Relaxed structures from a DFT study of Cu substituting for Co at the coincidence interface of B20 CoSi(001) with Ti-terminated TiN(111)

They can include metastable forms and reference structures, such as a clean host or a free molecule. Learned potentials proposed many of the starting structures, and made any amorphous part.

A periodic cell (Co71CuN45Si72Ti60), relaxed in r2SCAN with the first 54 atoms held:
249
Lattice="8.7644 0 0 -4.3822 13.1466 0 -0.7296 0.1152 23.0593" pbc="T T T"
N 1.45 0.997 18.618
N 7.294 0.954 18.637
N 2.917 3.534 18.581
N 0.014 3.611 18.566
N 5.823 3.569 18.634
N -1.472 6.168 18.585
N 1.44 6.208 18.599
N 4.365 6.162 18.616
N 4.38 0.949 18.683
N -2.945 8.817 18.679
N -0.006 8.824 18.674
N 2.901 8.774 18.662
N -1.475 11.44 18.699
N -4.361 11.509 18.673
N 1.457 11.472 18.734
Ti 2.895 5.268 19.647
Ti -1.435 2.768 19.661
Ti -1.472 7.897 19.737
Ti 2.973 10.552 19.706
Ti 0.004 0.122 19.779
Ti 2.877 0.099 19.753
Ti 4.371 2.693 19.843
Ti 1.453 2.789 19.82
Ti 5.835 5.296 19.815
Ti -0.015 5.352 19.8
Ti 4.337 7.865 19.83
Ti -2.953 10.542 19.849
Ti 1.444 7.903 19.906
Ti -0.01 10.596 19.942
Ti 1.472 13.241 19.915
Co -0.924 4.048 21.729
Co 3.558 4.154 21.725
Si 2.731 1.835 21.796
Si -1.687 6.347 21.818
Si 2.69 6.474 21.803
Si 6.923 1.785 21.872
Co -0.784 8.612 21.863
Co 3.519 8.699 21.856
Co -0.718 12.825 21.891
Co 3.406 12.785 21.879
Si -1.666 10.73 22
Si 2.469 10.727 22.034
Si 1.313 4.169 22.196
Si -3.056 12.839 22.184
Si 5.69 4.057 22.405
Si -3.041 8.518 22.393
Co 0.435 1.923 22.494
Co 0.453 6.366 22.608
Co 4.849 6.366 22.59
Si 1.326 8.508 22.609
Co 4.795 1.92 22.721
Co -3.926 10.729 22.677
Si 1.307 12.811 22.71
Co 0.402 10.696 22.89
Co -1.037 5.252 0.846
Co 3.328 5.259 0.805
Co 3.305 0.836 0.854
Co 7.756 0.877 0.944
Si -0.136 3.101 0.878
Si 4.183 3.123 0.888
Si -0.163 7.494 0.948
Si 4.243 7.514 0.933
Co -1.066 9.612 0.974
Co 3.346 9.648 1.015
Si 4.248 11.867 1.022
Si -0.201 11.883 1.052
Si 1.203 0.912 1.695
Si 1.207 5.284 1.671
Si 5.581 5.292 1.667
Si 5.566 0.922 1.778
Co 2.073 3.043 1.761
Co 6.474 3.055 1.78
Co -2.307 7.436 1.807
Co 2.087 7.432 1.812
Si -3.184 9.681 1.772
Si 1.197 9.665 1.863
Co -2.315 11.822 1.872
Co 2.084 11.827 1.904
Co -0.121 3.977 3.038
Co 4.255 3.98 3.03
Si 3.368 1.74 3.118
Si 7.773 1.748 3.139
Si -0.995 6.105 3.1
Si 3.393 6.111 3.094
Co -0.135 8.341 3.115
Co 4.261 8.355 3.107
Co -0.136 12.757 3.141
Co 4.266 12.759 3.134
Si -1.008 10.499 3.194
Si 3.397 10.51 3.209
Si 2.01 3.925 3.898
Si 6.397 3.928 3.906
Co 1.146 1.783 3.999
Co 5.518 1.785 3.997
Co 1.14 6.164 3.969
Co 5.522 6.163 3.966
Si -2.364 8.306 3.961
Si 2.022 8.303 3.968
Si -2.38 12.694 3.991
Si 2.01 12.696 4.004
Co -3.237 10.55 4.053
Co 1.136 10.552 4.059
Co -1.048 5.244 5.245
Co 3.325 5.244 5.23
Co 3.32 0.866 5.293
Co 7.715 0.87 5.293
Si -0.186 3.101 5.3
Si 4.192 3.102 5.279
Si -0.179 7.485 5.333
Si 4.213 7.494 5.322
Co -1.059 9.631 5.326
Co 3.33 9.633 5.327
Si -0.193 11.866 5.381
Si 4.204 11.872 5.385
Si 5.567 0.906 6.147
Si 1.179 5.293 6.097
Si 5.582 5.286 6.084
Si 1.169 0.91 6.17
Co 2.05 3.04 6.151
Co 6.449 3.037 6.155
Co -2.32 7.443 6.188
Co 2.053 7.454 6.177
Si -3.191 9.686 6.195
Si 1.19 9.686 6.193
Co 2.063 11.816 6.241
Co -2.331 11.817 6.26
Co -0.136 3.969 7.423
Co 4.263 3.969 7.386
Si 3.38 6.129 7.429
Si 3.361 1.731 7.509
Si -1.005 6.111 7.519
Co -0.124 8.362 7.485
Co 4.264 8.367 7.485
Co -0.124 12.739 7.507
Co 4.238 12.756 7.522
Si 7.758 1.74 7.605
Si -1.013 10.495 7.612
Si 3.382 10.515 7.63
Si 1.976 3.909 8.24
Si 6.424 3.932 8.27
Co 5.523 6.15 8.281
Co 1.113 6.179 8.314
Si 2.021 8.297 8.341
Co 5.552 1.774 8.352
Si -2.349 8.281 8.36
Si -2.425 12.677 8.398
Si 2.041 12.732 8.352
Co 1.084 1.811 8.451
Co -3.264 10.542 8.497
Co 1.135 10.558 8.464
Co 3.302 5.218 9.464
Co 3.299 0.849 9.618
Si 4.207 3.119 9.637
Co -1.024 5.184 9.674
Si 4.222 7.402 9.748
Co -1.02 9.539 9.757
Co 3.349 9.546 9.758
Co 7.647 0.789 9.948
Si -0.153 7.372 9.941
Si -0.242 11.851 9.868
Si -0.157 3.07 10.17
Si 4.256 11.713 10.233
Si 5.367 5.196 10.331
Si 1.235 5.173 10.356
Si 5.375 1.067 10.515
Co 2.185 3.084 10.46
Co 6.313 3.148 10.476
Co -2.346 7.218 10.502
Co 2.105 7.291 10.492
Si 1.186 9.469 10.531
Si 1.241 0.937 10.567
Si -3.168 9.433 10.559
Co -2.301 11.772 10.638
Cu 1.962 11.774 10.571
Ti 2.908 5.332 12.416
Ti 2.929 0.095 12.501
Ti 4.385 2.718 12.457
Ti -0.03 5.393 12.511
Ti 4.371 8.018 12.457
Ti -1.498 8.064 12.527
Ti 0 10.633 12.529
Ti 1.418 2.686 12.604
Ti 7.314 2.663 12.583
Ti 1.461 8.024 12.637
Ti 2.931 10.558 12.592
Ti -4.368 13.152 12.566
Ti 5.899 5.378 12.655
Ti -2.934 10.659 12.709
Ti 1.501 13.198 12.695
N 4.384 4.464 13.636
N -0.01 1.789 13.744
N 2.927 1.835 13.673
N 5.836 1.832 13.722
N -1.441 4.422 13.687
N 1.449 4.489 13.663
N -0.021 7.115 13.685
N 2.923 7.099 13.687
N 5.83 7.154 13.702
N -1.465 9.766 13.741
N -0.004 12.366 13.713
N 4.372 9.719 13.765
N 1.455 9.763 13.778
N 2.942 12.308 13.772
N -2.908 12.393 13.777
Ti 1.467 0.958 14.935
Ti 4.371 0.964 14.939
Ti -0.017 3.601 14.924
Ti 2.934 3.6 14.858
Ti 5.834 3.563 14.892
Ti -1.466 6.216 14.904
Ti 1.462 6.206 14.873
Ti 4.36 6.207 14.874
Ti -2.932 8.842 14.943
Ti 2.923 8.836 14.948
Ti -0.018 8.857 14.94
Ti 7.31 0.939 14.954
Ti -1.434 11.491 14.958
Ti 1.449 11.465 14.959
Ti 4.362 11.486 14.996
N 4.374 2.707 16.15
N -0.006 5.349 16.146
N 2.918 5.338 16.128
N 5.83 5.34 16.145
N 1.468 2.716 16.154
N 7.292 2.706 16.159
N -1.471 7.966 16.181
N 1.446 7.97 16.186
N 4.374 7.959 16.177
N -2.919 10.593 16.22
N -0.006 10.59 16.224
N 2.911 10.581 16.215
N -4.382 13.223 16.203
N -1.452 13.218 16.2
N 1.446 13.216 16.21
Ti 0.009 1.827 17.405
Ti 2.918 1.831 17.417
Ti 5.826 1.818 17.421
Ti 1.444 4.446 17.356
Ti 4.393 4.444 17.399
Ti -1.48 4.472 17.404
Ti -0.002 7.084 17.417
Ti 2.906 7.091 17.418
Ti 5.819 7.079 17.425
Ti -2.929 12.327 17.433
Ti -1.465 9.725 17.484
Ti 1.438 9.72 17.484
Ti 4.376 9.71 17.469
Ti 0.007 12.331 17.504
Ti 2.907 12.357 17.475

A periodic cell (Co71CuN45Si72Ti60), relaxed in r2SCAN with the first 54 atoms held:
249
Lattice="8.7644 0 0 -4.3822 13.1466 0 -0.7296 0.1152 23.0593" pbc="T T T"
N 1.45 0.997 18.618
N 7.294 0.954 18.637
N 2.917 3.534 18.581
N 0.014 3.611 18.566
N 5.823 3.569 18.634
N -1.472 6.168 18.585
N 1.44 6.208 18.599
N 4.365 6.162 18.616
N 4.38 0.949 18.683
N -2.945 8.817 18.679
N -0.006 8.824 18.674
N 2.901 8.774 18.662
N -1.475 11.44 18.699
N -4.361 11.509 18.673
N 1.457 11.472 18.734
Ti 2.895 5.268 19.647
Ti -1.435 2.768 19.661
Ti -1.472 7.897 19.737
Ti 2.973 10.552 19.706
Ti 0.004 0.122 19.779
Ti 2.877 0.099 19.753
Ti 4.371 2.693 19.843
Ti 1.453 2.789 19.82
Ti 5.835 5.296 19.815
Ti -0.015 5.352 19.8
Ti 4.337 7.865 19.83
Ti -2.953 10.542 19.849
Ti 1.444 7.903 19.906
Ti -0.01 10.596 19.942
Ti 1.472 13.241 19.915
Co -0.924 4.048 21.729
Co 3.558 4.154 21.725
Si 2.731 1.835 21.796
Si -1.687 6.347 21.818
Si 2.69 6.474 21.803
Si 6.923 1.785 21.872
Co -0.784 8.612 21.863
Co 3.519 8.699 21.856
Co -0.718 12.825 21.891
Co 3.406 12.785 21.879
Si -1.666 10.73 22
Si 2.469 10.727 22.034
Si 1.313 4.169 22.196
Si -3.056 12.839 22.184
Si 5.69 4.057 22.405
Si -3.041 8.518 22.393
Co 0.435 1.923 22.494
Co 0.453 6.366 22.608
Co 4.849 6.366 22.59
Si 1.326 8.508 22.609
Co 4.795 1.92 22.721
Co -3.926 10.729 22.677
Si 1.307 12.811 22.71
Co 0.402 10.696 22.89
Co -1.038 5.253 0.846
Co 3.327 5.259 0.805
Co 3.304 0.838 0.854
Co 7.755 0.879 0.945
Si -0.136 3.103 0.879
Si 4.183 3.124 0.888
Si -0.164 7.495 0.948
Si 4.242 7.514 0.932
Co -1.067 9.613 0.974
Co 3.344 9.649 1.015
Si 4.247 11.868 1.022
Si -0.201 11.885 1.051
Si 1.202 0.915 1.696
Si 1.205 5.285 1.672
Si 5.58 5.293 1.668
Si 5.565 0.925 1.779
Co 2.072 3.046 1.762
Co 6.473 3.057 1.782
Co -2.308 7.437 1.806
Co 2.085 7.433 1.812
Si -3.186 9.683 1.771
Si 1.196 9.667 1.863
Co -2.316 11.825 1.871
Co 2.083 11.83 1.905
Co -0.123 3.98 3.04
Co 4.253 3.983 3.032
Si 3.368 1.744 3.119
Si 7.771 1.751 3.141
Si -0.998 6.107 3.102
Si 3.39 6.112 3.095
Co -0.138 8.343 3.114
Co 4.257 8.356 3.105
Co -0.136 12.76 3.141
Co 4.264 12.763 3.134
Si -1.008 10.503 3.193
Si 3.395 10.514 3.207
Si 2.008 3.929 3.901
Si 6.395 3.932 3.909
Co 1.144 1.788 3.999
Co 5.517 1.789 4
Co 1.137 6.167 3.971
Co 5.52 6.165 3.968
Si -2.366 8.309 3.956
Si 2.017 8.307 3.968
Co -3.239 10.556 4.047
Si -2.38 12.699 3.989
Si 2.009 12.7 4.007
Co 1.133 10.556 4.059
Co -1.054 5.249 5.249
Co 3.321 5.248 5.235
Co 3.319 0.871 5.291
Co 7.716 0.876 5.296
Si -0.187 3.108 5.303
Si 4.193 3.107 5.285
Si -0.183 7.487 5.333
Si 4.202 7.495 5.314
Co -1.063 9.635 5.323
Co 3.324 9.639 5.322
Si -0.19 11.872 5.383
Si 4.202 11.88 5.385
Si 1.172 5.301 6.103
Si 5.58 5.293 6.095
Si 1.17 0.914 6.169
Si 5.572 0.909 6.153
Co 2.049 3.047 6.153
Co 6.449 3.046 6.162
Co -2.326 7.438 6.177
Co 2.043 7.459 6.179
Si -3.198 9.694 6.18
Si 1.182 9.693 6.194
Co 2.062 11.825 6.25
Co -2.33 11.823 6.256
Co -0.148 3.983 7.424
Co 4.267 3.98 7.391
Si 3.371 6.133 7.428
Si 3.36 1.73 7.507
Si -1.02 6.12 7.545
Co -0.138 8.364 7.482
Co 4.247 8.369 7.468
Co -0.115 12.744 7.508
Co 4.247 12.759 7.53
Si 7.76 1.744 7.598
Si -1.006 10.515 7.622
Si 3.378 10.521 7.612
Si 1.965 3.917 8.239
Co 5.549 1.773 8.344
Si 6.425 3.939 8.285
Co 1.096 6.19 8.333
Co 5.518 6.182 8.326
Si -2.353 8.334 8.286
Si 1.998 8.31 8.344
Co 1.095 1.82 8.436
Co 1.13 10.55 8.448
Si -2.407 12.682 8.394
Si 2.037 12.7 8.412
Co -3.261 10.548 8.473
Co 3.282 5.216 9.457
Co 3.306 0.848 9.625
Si 4.191 3.079 9.628
Co -1.05 5.199 9.73
Si 4.154 7.428 9.698
Co 3.339 9.574 9.734
Co -1.053 9.519 9.775
Co 7.715 0.848 9.86
Si -0.181 11.858 9.945
Si -0.107 7.403 10.01
Si 4.204 11.781 10.128
Si -0.16 3.076 10.175
Si 5.298 5.116 10.354
Si 1.226 5.181 10.37
Si 5.427 0.969 10.479
Co 2.176 3.09 10.459
Co 6.302 3.101 10.47
Cu -2.379 7.198 10.479
Co 2.11 7.306 10.498
Si 1.209 9.584 10.541
Si 1.251 0.939 10.559
Si -3.215 9.526 10.554
Co -2.311 11.773 10.619
Co 1.969 11.872 10.622
Ti 4.395 2.686 12.44
Ti 2.924 5.335 12.404
Ti 4.373 8.025 12.432
Ti 2.914 0.086 12.508
Ti -0.012 5.388 12.533
Ti -0.008 10.633 12.541
Ti -4.389 13.143 12.541
Ti 1.42 2.681 12.601
Ti 7.314 2.661 12.582
Ti 5.909 5.369 12.647
Ti 1.449 8.031 12.625
Ti -1.454 8.076 12.586
Ti 2.912 10.575 12.555
Ti -2.934 10.66 12.719
Ti 1.494 13.162 12.697
N 4.391 4.457 13.626
N -0.011 1.783 13.74
N 2.926 1.83 13.67
N 5.838 1.826 13.722
N -1.432 4.415 13.687
N 1.459 4.485 13.666
N -0.013 7.114 13.706
N 2.924 7.102 13.677
N 5.835 7.152 13.69
N -1.466 9.758 13.748
N -0.011 12.362 13.726
N 4.368 9.717 13.757
N 1.459 9.764 13.776
N 2.935 12.311 13.789
N -2.919 12.394 13.774
Ti 1.462 0.954 14.932
Ti 4.369 0.965 14.941
Ti -0.015 3.595 14.926
Ti 2.941 3.598 14.853
Ti 5.834 3.566 14.887
Ti -1.465 6.213 14.907
Ti 1.464 6.213 14.872
Ti 4.368 6.214 14.863
Ti -2.933 8.834 14.943
Ti 2.925 8.839 14.938
Ti 7.313 0.945 14.958
Ti -0.014 8.853 14.953
Ti -1.439 11.477 14.961
Ti 1.444 11.457 14.964
Ti 4.362 11.483 14.993
N 4.375 2.706 16.148
N -0.003 5.348 16.146
N 2.922 5.338 16.124
N 5.83 5.34 16.143
N 1.471 2.715 16.153
N 7.293 2.706 16.159
N -1.472 7.963 16.186
N 1.451 7.969 16.188
N 4.373 7.958 16.173
N -2.922 10.589 16.221
N -0.008 10.59 16.23
N 2.911 10.578 16.214
N -4.384 13.221 16.202
N -1.454 13.216 16.198
N 1.444 13.215 16.213
Ti 0.009 1.826 17.404
Ti 2.917 1.833 17.417
Ti 5.826 1.817 17.42
Ti 1.445 4.445 17.357
Ti 4.394 4.443 17.396
Ti -1.48 4.47 17.403
Ti -0.001 7.084 17.42
Ti 2.908 7.09 17.417
Ti 5.818 7.078 17.425
Ti -2.931 12.33 17.433
Ti -1.466 9.726 17.487
Ti 1.439 9.719 17.484
Ti 4.376 9.709 17.468
Ti 0.007 12.332 17.506
Ti 2.906 12.357 17.472

A periodic cell (Co71CuN45Si72Ti60), relaxed in r2SCAN with the first 54 atoms held:
249
Lattice="8.7644 0 0 -4.3822 13.1466 0 -0.7296 0.1152 23.0593" pbc="T T T"
N 1.45 0.997 18.618
N 7.294 0.954 18.637
N 2.917 3.534 18.581
N 0.014 3.611 18.566
N 5.823 3.569 18.634
N -1.472 6.168 18.585
N 1.44 6.208 18.599
N 4.365 6.162 18.616
N 4.38 0.949 18.683
N -2.945 8.817 18.679
N -0.006 8.824 18.674
N 2.901 8.774 18.662
N -1.475 11.44 18.699
N -4.361 11.509 18.673
N 1.457 11.472 18.734
Ti 2.895 5.268 19.647
Ti -1.435 2.768 19.661
Ti -1.472 7.897 19.737
Ti 2.973 10.552 19.706
Ti 0.004 0.122 19.779
Ti 2.877 0.099 19.753
Ti 4.371 2.693 19.843
Ti 1.453 2.789 19.82
Ti 5.835 5.296 19.815
Ti -0.015 5.352 19.8
Ti 4.337 7.865 19.83
Ti -2.953 10.542 19.849
Ti 1.444 7.903 19.906
Ti -0.01 10.596 19.942
Ti 1.472 13.241 19.915
Co -0.924 4.048 21.729
Co 3.558 4.154 21.725
Si 2.731 1.835 21.796
Si -1.687 6.347 21.818
Si 2.69 6.474 21.803
Si 6.923 1.785 21.872
Co -0.784 8.612 21.863
Co 3.519 8.699 21.856
Co -0.718 12.825 21.891
Co 3.406 12.785 21.879
Si -1.666 10.73 22
Si 2.469 10.727 22.034
Si 1.313 4.169 22.196
Si -3.056 12.839 22.184
Si 5.69 4.057 22.405
Si -3.041 8.518 22.393
Co 0.435 1.923 22.494
Co 0.453 6.366 22.608
Co 4.849 6.366 22.59
Si 1.326 8.508 22.609
Co 4.795 1.92 22.721
Co -3.926 10.729 22.677
Si 1.307 12.811 22.71
Co 0.402 10.696 22.89
Co -1.025 5.253 0.845
Co 3.338 5.26 0.804
Co 3.315 0.838 0.855
Co 7.768 0.878 0.943
Si -0.124 3.104 0.879
Si 4.195 3.126 0.89
Si -0.153 7.497 0.948
Si 4.254 7.517 0.932
Co -1.056 9.613 0.974
Co 3.357 9.65 1.014
Si 4.26 11.87 1.022
Si -0.189 11.887 1.053
Si 1.217 0.916 1.695
Si 1.22 5.287 1.67
Si 5.595 5.295 1.667
Si 5.581 0.927 1.778
Co 2.087 3.046 1.764
Co 6.489 3.057 1.781
Co -2.294 7.438 1.807
Co 2.101 7.434 1.811
Si -3.171 9.685 1.771
Si 1.212 9.669 1.862
Co -2.301 11.825 1.874
Co 2.099 11.831 1.905
Co -0.098 3.98 3.039
Co 4.277 3.984 3.032
Si 3.391 1.745 3.118
Si 7.796 1.752 3.139
Si -0.973 6.109 3.098
Si 3.413 6.114 3.092
Co -0.114 8.344 3.113
Co 4.283 8.358 3.106
Co -0.112 12.761 3.142
Co 4.289 12.763 3.135
Si -0.985 10.505 3.192
Si 3.42 10.516 3.207
Si 2.035 3.93 3.901
Si 6.424 3.933 3.908
Co 1.171 1.788 3.999
Co 5.543 1.79 3.998
Co 1.165 6.168 3.967
Co 5.547 6.166 3.964
Si -2.339 8.312 3.959
Si 2.046 8.31 3.964
Si -2.353 12.7 3.992
Si 2.036 12.703 4.007
Co -3.212 10.557 4.051
Co 1.16 10.56 4.055
Co 3.354 5.25 5.232
Co -1.014 5.25 5.242
Co 3.352 0.873 5.292
Co 7.751 0.876 5.294
Si -0.151 3.11 5.301
Si 4.225 3.108 5.283
Si -0.152 7.491 5.327
Si 4.245 7.496 5.317
Co -1.027 9.64 5.322
Co 3.359 9.638 5.322
Si -0.157 11.877 5.386
Si 4.237 11.881 5.386
Si 1.213 5.303 6.102
Si 5.619 5.291 6.081
Si 1.209 0.917 6.17
Si 5.607 0.913 6.153
Co 2.087 3.049 6.156
Co 6.489 3.045 6.157
Co -2.284 7.448 6.182
Co 2.083 7.452 6.17
Si -3.151 9.695 6.191
Si 1.215 9.704 6.182
Co 2.099 11.83 6.249
Co -2.292 11.823 6.263
Co -0.087 3.987 7.423
Co 4.303 3.978 7.385
Si 3.411 6.135 7.438
Si 3.402 1.736 7.516
Si -0.955 6.125 7.524
Co -0.093 8.369 7.472
Co 4.31 8.374 7.47
Co -0.073 12.75 7.512
Co -4.472 12.761 7.527
Si 7.808 1.747 7.593
Si -0.966 10.513 7.626
Si 3.433 10.531 7.611
Si 2.023 3.924 8.247
Co 5.593 1.786 8.346
Si 6.473 3.94 8.27
Co 5.576 6.145 8.269
Si 2.053 8.347 8.273
Co 1.143 1.817 8.434
Co 1.147 6.228 8.361
Si -2.29 8.293 8.354
Co 1.186 10.56 8.438
Si -2.363 12.681 8.403
Si 2.083 12.71 8.408
Co -3.22 10.547 8.49
Co 3.344 5.231 9.478
Co 3.358 0.85 9.632
Si 4.252 3.113 9.639
Co -0.972 5.19 9.685
Si 4.355 7.437 9.691
Co 3.378 9.532 9.724
Co 7.763 0.853 9.849
Co -0.966 9.553 9.77
Si -0.131 11.868 9.946
Si -0.105 7.399 10.06
Si -0.118 3.063 10.177
Si 4.258 11.753 10.155
Si 5.416 5.197 10.321
Si 1.261 5.129 10.384
Si 5.488 0.999 10.482
Co 2.232 3.07 10.458
Co 6.347 3.144 10.473
Co -2.305 7.221 10.502
Cu 2.253 7.292 10.46
Si 1.256 9.649 10.544
Si 1.29 0.931 10.556
Si -3.132 9.455 10.557
Co -2.263 11.764 10.63
Co 2.024 11.894 10.626
Ti 4.386 2.681 12.434
Ti 2.889 5.33 12.428
Ti 2.905 0.083 12.521
Ti -0.046 5.395 12.525
Ti 4.369 8.028 12.452
Ti -1.504 8.057 12.537
Ti -0.02 10.635 12.54
Ti -4.398 13.137 12.527
Ti 1.408 2.679 12.598
Ti 7.306 2.654 12.58
Ti 2.907 10.579 12.567
Ti 5.892 5.37 12.657
Ti 1.401 8.045 12.652
Ti -2.95 10.66 12.711
Ti 1.482 13.161 12.7
N 4.375 4.45 13.621
N -0.019 1.782 13.738
N 2.917 1.833 13.671
N 5.829 1.823 13.725
N -1.449 4.416 13.687
N 1.438 4.484 13.665
N -0.038 7.113 13.708
N 2.902 7.106 13.659
N 5.817 7.152 13.7
N -1.485 9.763 13.745
N -0.021 12.357 13.729
N 4.354 9.714 13.757
N 1.441 9.761 13.779
N 2.926 12.312 13.791
N -2.929 12.393 13.773
Ti 1.453 0.954 14.932
Ti 4.36 0.963 14.942
Ti -0.024 3.6 14.924
Ti 2.931 3.594 14.855
Ti 5.824 3.561 14.89
Ti -1.477 6.216 14.91
Ti 1.458 6.206 14.873
Ti 4.34 6.216 14.864
Ti -2.943 8.84 14.944
Ti 2.91 8.829 14.939
Ti -0.033 8.85 14.949
Ti 7.307 0.941 14.956
Ti -1.448 11.484 14.963
Ti 1.433 11.452 14.968
Ti 4.356 11.482 14.994
N 4.368 2.705 16.149
N -0.012 5.349 16.148
N 2.912 5.337 16.127
N 5.821 5.339 16.143
N 1.463 2.714 16.153
N 7.287 2.705 16.157
N -1.482 7.964 16.188
N 1.441 7.968 16.186
N 4.364 7.957 16.174
N -2.929 10.589 16.222
N -0.015 10.587 16.229
N 2.905 10.576 16.214
N -4.389 13.221 16.203
N -1.459 13.217 16.2
N 1.44 13.213 16.213
Ti 0.007 1.826 17.404
Ti 2.915 1.832 17.416
Ti 5.823 1.817 17.42
Ti 1.441 4.446 17.355
Ti 4.39 4.443 17.396
Ti -1.483 4.469 17.404
Ti -0.005 7.083 17.419
Ti 2.905 7.09 17.418
Ti 5.815 7.077 17.425
Ti -2.933 12.328 17.431
Ti -1.469 9.725 17.486
Ti 1.436 9.72 17.486
Ti 4.372 9.708 17.468
Ti 0.004 12.331 17.506
Ti 2.904 12.357 17.473
